Relaxed surfaces of Nb3SnC (Cmcm)

Miller indices refer to the conventional cell with roughly a = 3.4 Å, b = 11.1 Å, c = 8.7 Å. A slab's termination, or an adsorbate's site, needn't be the most stable one. Unless it was free, the lattice is the bulk crystal's, which may come from another functional.

A (130) slab with H added as an adsorbate (8 C, 1 H, 24 Nb and 8 Sn atoms), relaxed in r2SCAN with the first 20 atoms held:
41
Lattice="7.5733 0 0 0 8.629 0 0 0 23.3908" pbc="T T F"
Sn 2.265 6.472 5.91
C 5.454 0.033 6.639
C 5.454 4.282 6.639
Nb 5.104 6.472 6.63
Nb 7.516 4.809 6.695
Nb 7.516 8.135 6.695
Sn 1.117 2.157 6.77
Nb 3.381 0.364 7.057
Nb 5.826 2.157 7.113
Nb 3.381 3.951 7.057
Nb 2.838 6.472 8.826
Nb 5.327 4.663 8.933
Sn 0.017 6.472 8.857
Nb 5.327 8.28 8.933
C 3.196 4.339 9.225
C 3.196 8.604 9.225
Nb 3.494 2.157 9.359
Nb 1.093 0.418 9.481
Nb 1.093 3.896 9.481
Sn 6.437 2.157 9.783
Sn 5.483 6.472 11.099
Nb 3.249 4.731 11.411
Nb 3.249 8.212 11.411
Nb 0.855 6.472 11.535
C 1.139 0.024 11.663
C 1.139 4.29 11.663
Nb 6.581 0.369 11.961
Nb 1.492 2.157 12.037
Nb 6.581 3.946 11.961
Sn 4.307 2.157 12.056
Nb 0.961 4.665 13.832
Nb 6.075 6.472 13.763
Nb 0.961 8.279 13.832
Sn 3.218 6.472 14.084
Nb 4.396 0.487 14.239
Nb 4.396 3.828 14.239
C 6.468 4.363 14.245
C 6.468 8.58 14.245
Nb 6.793 2.157 14.296
Sn 2.02 2.157 14.965
H 5.032 2.157 15.179

A (130) slab with H added as an adsorbate (8 C, 1 H, 24 Nb and 8 Sn atoms), relaxed in r2SCAN with the first 20 atoms held:
41
Lattice="7.5733 0 0 0 8.629 0 0 0 23.3908" pbc="T T F"
Sn 2.265 6.472 5.91
C 5.454 0.033 6.639
C 5.454 4.282 6.639
Nb 5.104 6.472 6.63
Nb 7.516 4.809 6.695
Nb 7.516 8.135 6.695
Sn 1.117 2.157 6.77
Nb 3.381 0.364 7.057
Nb 5.826 2.157 7.113
Nb 3.381 3.951 7.057
Nb 2.838 6.472 8.826
Nb 5.327 4.663 8.933
Sn 0.017 6.472 8.857
Nb 5.327 8.28 8.933
C 3.196 4.339 9.225
C 3.196 8.604 9.225
Nb 3.494 2.157 9.359
Nb 1.093 0.418 9.481
Nb 1.093 3.896 9.481
Sn 6.437 2.157 9.783
Sn 5.488 6.472 11.136
Nb 3.252 4.737 11.406
Nb 3.252 8.207 11.406
Nb 0.849 6.472 11.512
C 1.153 0.017 11.683
C 1.153 4.299 11.683
Nb 6.601 0.356 11.953
Nb 1.499 2.158 12.047
Sn 4.327 2.157 12.031
Nb 6.601 3.959 11.953
Nb 0.967 4.723 13.85
Nb 6.138 6.473 13.824
Nb 0.967 8.222 13.85
Sn 3.268 6.472 14.101
C 6.44 0.017 14.23
Nb 4.398 0.487 14.187
Nb 4.397 3.828 14.186
C 6.439 4.299 14.229
Nb 6.842 2.158 14.27
H 0.329 6.47 14.659
Sn 2.079 2.158 14.968

A (130) slab (8 C, 24 Nb and 8 Sn atoms), relaxed in r2SCAN with the first 20 atoms held:
40
Lattice="7.5733 0 0 0 8.629 0 0 0 23.3908" pbc="T T F"
Sn 2.265 6.472 5.91
C 5.454 0.033 6.639
C 5.454 4.282 6.639
Nb 5.104 6.472 6.63
Nb 7.516 4.809 6.695
Nb 7.516 8.135 6.695
Sn 1.117 2.157 6.77
Nb 3.381 0.364 7.057
Nb 5.826 2.157 7.113
Nb 3.381 3.951 7.057
Nb 2.838 6.472 8.826
Nb 5.327 4.663 8.933
Sn 0.017 6.472 8.857
Nb 5.327 8.28 8.933
C 3.196 4.339 9.225
C 3.196 8.604 9.225
Nb 3.494 2.157 9.359
Nb 1.093 0.418 9.481
Nb 1.093 3.896 9.481
Sn 6.437 2.157 9.783
Sn 5.485 6.472 11.102
Nb 3.257 4.734 11.414
Nb 3.257 8.209 11.414
Nb 0.857 6.472 11.534
C 1.153 0.027 11.664
C 1.153 4.288 11.664
Nb 6.594 0.347 11.956
Sn 4.333 2.157 12.036
Nb 6.594 3.968 11.956
Nb 1.515 2.157 12.069
Nb 0.957 4.673 13.832
Nb 6.079 6.472 13.771
Nb 0.957 8.271 13.832
Sn 3.218 6.472 14.112
Nb 4.394 0.494 14.198
Nb 4.394 3.821 14.198
Nb 6.804 2.157 14.262
C 6.455 4.348 14.25
C 6.455 8.595 14.25
Sn 2.071 2.157 14.983
